Relaxed structures: Im-3m Na(110) on I-4 Ni3P(100)

6 cells of Na(110) on 2 of Ni3P(100), with [001] along [001]; the film is strained by +3.2% and −0.3% in the plane and −1.5% along its normal. The learned potential PET-MAD placed the film on the substrate, for up to three pairs of terminations. DFT then relaxed up to 6 Å on each side of the interface, with the rest of the substrate held and the rest of the film rigid, and the same atoms of each slab alone.

The interface (Na24Ni72P24), relaxed in r2SCAN+rVV10:
120
Lattice="4.317 0 0 0 17.6888 0 0 0 36" pbc="T T F"
Ni 3.401 4.179 6.501
Ni 3.401 13.024 6.501
Ni 2.245 2.032 6.839
P 1.21 4.075 6.806
Ni 2.245 10.876 6.839
P 1.21 12.92 6.806
Ni 4.223 7.16 7.121
Ni 4.223 16.005 7.121
P 3.422 0.341 7.397
P 3.422 9.185 7.397
Ni 2.168 5.882 7.602
Ni 2.168 14.726 7.602
Ni 0.069 2.45 7.912
Ni 0.069 11.294 7.912
Ni 1.215 0.226 8.187
Ni 1.215 9.071 8.187
Ni 4.313 5.095 8.524
Ni 4.313 13.939 8.524
Ni 2.208 3.48 8.794
Ni 2.208 12.324 8.794
P 0.996 6.961 9.024
P 0.996 15.806 9.024
Ni 3.107 7.666 9.194
Ni 3.107 16.511 9.194
Ni 3.163 1.199 9.665
Ni 3.163 10.043 9.665
P 1.029 1.884 9.81
P 1.029 10.729 9.81
Ni 2.214 5.412 10.148
Ni 2.214 14.257 10.148
Ni 4.29 3.704 10.439
Ni 4.29 12.548 10.439
Ni 1.174 8.581 10.614
Ni 1.174 17.426 10.614
Ni 4.312 6.385 10.925
Ni 4.312 15.229 10.925
P 3.319 8.438 11.321
P 3.319 17.282 11.321
Ni 2.179 2.91 11.377
Ni 2.179 11.755 11.377
Ni 0.021 1.487 11.888
P 1.162 4.849 11.936
Ni 0.021 10.331 11.888
P 1.162 13.693 11.936
Ni 2.137 6.896 12.35
Ni 2.137 15.74 12.35
Ni 3.338 4.709 12.646
Ni 3.338 13.553 12.646
Ni 2.119 0.679 12.849
Ni 2.119 9.523 12.849
Ni 0.04 7.857 13.157
Ni 0.04 16.702 13.157
P 3.155 2.522 13.41
P 3.155 11.366 13.41
Ni 0.979 3.231 13.55
Ni 0.979 12.076 13.55
Ni 0.947 5.625 14.096
Ni 0.959 14.466 14.097
P 3.14 6.35 14.262
P 3.152 15.189 14.256
Ni 0.025 0.977 14.508
Ni 0.023 9.821 14.515
Ni 2.13 17.039 14.844
Ni 2.121 8.2 14.855
Ni 3.292 4.138 15.018
Ni 3.315 12.979 15.019
Ni 2.152 1.915 15.328
Ni 2.155 10.765 15.329
P 1.128 4.044 15.701
P 1.151 12.886 15.702
Ni 0.034 7.391 15.772
Ni 0.05 16.232 15.757
Ni 2.156 14.821 16.246
Ni 2.126 5.975 16.25
P 3.319 0.394 16.405
P 3.313 9.248 16.418
Ni 0.047 2.428 16.649
Ni 0.062 11.277 16.661
Ni 4.23 5.208 17.219
Ni 4.273 14.069 17.207
Ni 1.158 0.232 17.261
Ni 1.152 9.087 17.269
Ni 2.218 3.421 17.478
Ni 2.256 12.286 17.48
P 0.992 6.972 17.939
Ni 3.191 7.612 17.977
P 1.043 15.813 17.95
Ni 3.242 16.455 17.962
Ni 3.208 1.3 18.455
Ni 3.234 10.136 18.483
P 1.089 1.928 18.693
Ni 2.088 5.346 18.717
P 1.125 10.798 18.686
Ni 2.194 14.217 18.729
Ni 4.255 3.662 18.904
Ni 0.008 12.54 18.896
Na 1.488 8.584 20.353
Na 1.873 17.38 20.373
Na 4.064 6.001 20.535
Na 0.008 14.807 20.568
Na 2.126 3.284 20.883
Na 2.41 12.039 20.868
Na 3.226 9.164 23.642
Na 0.769 0.375 23.747
Na 1.172 6.23 23.773
Na 2.845 15.119 23.765
Na 0.748 12.167 23.916
Na 3.287 3.342 24.042
Na 3.094 0.345 26.836
Na 0.935 3.294 26.836
Na 3.094 6.242 26.836
Na 0.935 9.19 26.836
Na 3.094 12.138 26.836
Na 0.935 15.086 26.836
Na 0.935 0.35 29.747
Na 3.094 3.298 29.747
Na 0.935 6.246 29.747
Na 3.094 9.194 29.747
Na 0.935 12.142 29.747
Na 3.094 15.09 29.747

The strained slab of Im-3m Na(110) alone (Na24), relaxed in r2SCAN+rVV10:
24
Lattice="4.317 0 0 0 17.6888 0 0 0 22.4" pbc="T T F"
Na 3.091 0.296 6.864
Na 0.928 3.268 6.861
Na 3.098 6.21 6.882
Na 0.94 9.153 6.864
Na 3.092 12.114 6.905
Na 0.929 15.053 6.864
Na 0.928 0.314 9.719
Na 3.091 3.269 9.716
Na 0.931 6.218 9.72
Na 3.087 9.166 9.715
Na 0.927 12.116 9.738
Na 3.088 15.058 9.719
Na 3.092 0.321 12.628
Na 0.934 3.269 12.628
Na 3.092 6.217 12.628
Na 0.934 9.165 12.628
Na 3.092 12.114 12.628
Na 0.934 15.062 12.628
Na 0.934 0.325 15.539
Na 3.092 3.273 15.539
Na 0.934 6.221 15.539
Na 3.092 9.169 15.539
Na 0.934 12.118 15.539
Na 3.092 15.066 15.539

The interface (Na24Ni72P24), relaxed in r2SCAN+rVV10:
120
Lattice="4.317 0 0 0 17.6888 0 0 0 38.4" pbc="T T F"
Ni 1.03 5.646 7.725
P 3.195 6.288 7.678
Ni 1.03 14.491 7.725
P 3.195 15.133 7.678
Ni 0.146 0.736 8.143
Ni 0.146 9.581 8.143
Ni 2.172 8.129 8.326
Ni 2.172 16.974 8.326
Ni 3.322 4.198 8.405
Ni 3.322 13.042 8.405
Ni 2.152 1.914 8.754
Ni 2.152 10.759 8.754
P 1.167 3.877 8.955
P 1.167 12.721 8.955
Ni 0.027 7.311 9.262
Ni 0.027 16.155 9.262
P 3.283 0.425 9.811
Ni 2.232 5.891 9.819
P 3.283 9.269 9.811
Ni 2.232 14.736 9.819
Ni 4.286 2.471 10.105
Ni 4.286 11.316 10.105
Ni 1.149 0.275 10.513
Ni 1.149 9.119 10.513
Ni 0.031 5.042 10.645
Ni 0.031 13.886 10.645
Ni 2.172 3.462 10.92
Ni 2.172 12.306 10.92
P 0.997 6.918 11.26
P 0.997 15.763 11.26
Ni 3.135 7.668 11.414
Ni 3.135 16.513 11.414
Ni 3.14 1.222 11.937
Ni 3.14 10.066 11.937
P 0.995 1.925 12.063
P 0.995 10.77 12.063
Ni 2.211 5.383 12.355
Ni 2.211 14.227 12.355
Ni 4.277 3.747 12.638
Ni 4.277 12.592 12.638
Ni 1.18 8.558 12.851
Ni 1.18 17.402 12.851
Ni 4.296 6.371 13.147
Ni 4.296 15.215 13.147
Ni 2.18 2.935 13.608
P 3.321 8.418 13.56
Ni 2.18 11.78 13.608
P 3.321 17.262 13.56
Ni 0.021 1.487 14.134
Ni 0.021 10.331 14.134
P 1.162 4.849 14.182
P 1.162 13.693 14.182
Ni 2.137 6.896 14.595
Ni 2.137 15.74 14.595
Ni 3.332 4.707 14.873
Ni 3.339 13.546 14.89
Ni 2.114 0.673 15.101
Ni 2.119 9.527 15.108
Ni 0.052 7.88 15.391
Ni 0.057 16.71 15.388
P 3.142 2.513 15.651
P 3.162 11.357 15.669
Ni 0.964 3.219 15.789
Ni 0.993 12.058 15.804
Ni 0.956 5.608 16.328
Ni 0.998 14.441 16.354
P 3.141 6.343 16.487
P 3.176 15.183 16.491
Ni 0.013 0.973 16.765
Ni 0.028 9.829 16.796
Ni 2.165 8.216 17.104
Ni 2.178 17.049 17.098
Ni 3.311 4.147 17.243
Ni 3.368 12.989 17.267
Ni 2.116 1.946 17.578
Ni 2.141 10.799 17.621
P 1.123 4.02 17.936
Ni 0.06 7.375 17.934
P 1.186 12.842 17.977
Ni 0.076 16.221 17.957
Ni 2.147 5.914 18.505
Ni 2.226 14.804 18.525
P 3.328 0.52 18.706
P 3.328 9.347 18.723
Ni 4.284 2.483 18.921
Ni 0.027 11.319 19.02
Ni 1.167 0.268 19.345
Ni 1.15 9.075 19.375
Ni 4.303 5.067 19.524
Ni 0.076 13.969 19.487
Ni 2.253 3.52 19.626
Ni 2.405 12.482 19.66
P 0.958 6.989 20.044
Ni 3.13 7.588 20
P 1.048 15.859 20.078
Ni 3.22 16.551 20.07
Na 4.281 2.766 21.623
Na 2.99 9.727 21.649
Na 0.638 12.116 21.75
Na 2.366 5.439 21.859
Na 2.928 14.519 21.936
Na 1.537 0.036 22.197
Na 1.263 8.915 24.841
Na 1.501 3.03 24.918
Na 3.329 11.872 24.97
Na 3.546 0.074 25.12
Na 3.643 5.985 25.1
Na 1.208 14.823 25.078
Na 1.342 0.088 28.011
Na 3.5 3.036 28.011
Na 1.342 5.984 28.011
Na 3.5 8.932 28.011
Na 1.342 11.88 28.011
Na 3.5 14.829 28.011
Na 3.5 0.092 30.921
Na 1.342 3.04 30.921
Na 3.5 5.988 30.921
Na 1.342 8.936 30.921
Na 3.5 11.884 30.921
Na 1.342 14.833 30.921

The interface (Na24Ni72P24), relaxed in r2SCAN+rVV10:
120
Lattice="4.317 0 0 0 17.6888 0 0 0 36" pbc="T T F"
Ni 2.088 0.785 6.542
Ni 2.088 9.629 6.542
P 3.296 2.484 6.667
P 3.296 11.328 6.667
Ni 0.014 7.9 6.758
Ni 0.014 16.744 6.758
Ni 1.065 3.146 6.95
Ni 1.065 11.991 6.95
P 3.157 6.294 7.439
P 3.157 15.139 7.439
Ni 1.03 5.646 7.487
Ni 1.03 14.49 7.487
Ni 0.072 1.024 7.922
Ni 0.072 9.868 7.922
Ni 3.3 4.184 8.109
Ni 3.3 13.028 8.109
Ni 2.099 8.048 8.203
Ni 2.099 16.893 8.203
Ni 2.21 1.985 8.747
Ni 2.21 10.83 8.747
P 1.157 4.016 8.992
P 1.157 12.86 8.992
Ni 4.299 7.286 9.163
Ni 4.299 16.13 9.163
P 3.307 0.39 9.699
Ni 2.205 5.877 9.652
P 3.307 9.234 9.699
Ni 2.205 14.721 9.652
Ni 4.314 2.51 10.073
Ni 4.314 11.354 10.073
Ni 1.151 0.282 10.384
Ni 1.151 9.126 10.384
Ni 4.289 5.062 10.553
Ni 4.289 13.907 10.553
Ni 2.187 3.45 10.88
Ni 2.187 12.294 10.88
P 0.983 6.924 11.136
P 0.983 15.768 11.136
Ni 3.108 7.645 11.304
Ni 3.108 16.489 11.304
Ni 3.137 1.191 11.843
Ni 3.137 10.035 11.843
P 0.996 1.9 11.983
P 0.996 10.745 11.983
Ni 2.198 5.409 12.236
Ni 2.198 14.254 12.236
Ni 4.277 3.743 12.544
Ni 4.277 12.588 12.544
Ni 1.18 8.558 12.748
Ni 1.18 17.402 12.748
Ni 4.296 6.371 13.043
Ni 4.296 15.215 13.043
Ni 2.18 2.935 13.505
P 3.321 8.418 13.457
Ni 2.18 11.78 13.505
P 3.321 17.262 13.457
Ni 0.029 1.498 14.019
Ni 0.023 10.345 14.018
P 1.159 4.832 14.077
P 1.155 13.675 14.076
Ni 2.145 6.886 14.475
Ni 2.14 15.734 14.483
Ni 3.333 4.688 14.797
Ni 3.325 13.533 14.795
Ni 2.136 0.715 14.98
Ni 2.128 9.559 14.971
Ni 0.052 7.838 15.264
Ni 0.043 16.686 15.276
P 3.203 2.544 15.569
P 3.19 11.383 15.574
Ni 1.015 3.226 15.728
Ni 1.005 12.067 15.731
Ni 0.963 5.602 16.221
Ni 0.937 14.438 16.21
P 3.16 6.325 16.38
P 3.149 15.16 16.393
Ni 0.057 0.95 16.6
Ni 0.049 9.786 16.588
Ni 2.123 8.17 16.894
Ni 2.129 17.015 16.905
Ni 3.393 4.228 17.237
Ni 3.359 13.039 17.229
Ni 2.26 2.008 17.474
Ni 2.217 10.812 17.469
Ni 4.274 7.35 17.896
Ni 4.274 16.202 17.905
P 1.306 4.106 18.005
P 1.268 12.922 18.021
Ni 2.042 6.143 18.34
Ni 1.998 14.955 18.315
P 3.347 0.375 18.605
Ni 0.123 2.444 18.572
P 3.358 9.233 18.563
Ni 0.087 11.244 18.583
Ni 1.206 0.324 18.894
Ni 1.229 9.063 18.97
Na 4.268 5.182 20.149
Na 4.002 13.984 20.088
Na 2.32 2.437 20.505
Na 2.117 11.264 20.535
Na 3.003 7.856 20.918
Na 1.862 16.466 20.924
Na 0.934 1.661 23.645
Na 1.243 13.517 23.566
Na 3.147 4.649 23.666
Na 1.068 7.585 23.821
Na 3.456 10.562 23.76
Na 3.406 16.395 23.946
Na 3.296 1.686 26.747
Na 1.137 4.634 26.747
Na 3.296 7.582 26.747
Na 1.137 10.53 26.747
Na 3.296 13.478 26.747
Na 1.137 16.426 26.747
Na 1.138 1.69 29.658
Na 3.296 4.638 29.658
Na 1.138 7.586 29.658
Na 3.296 10.534 29.658
Na 1.138 13.482 29.658
Na 3.296 16.43 29.658
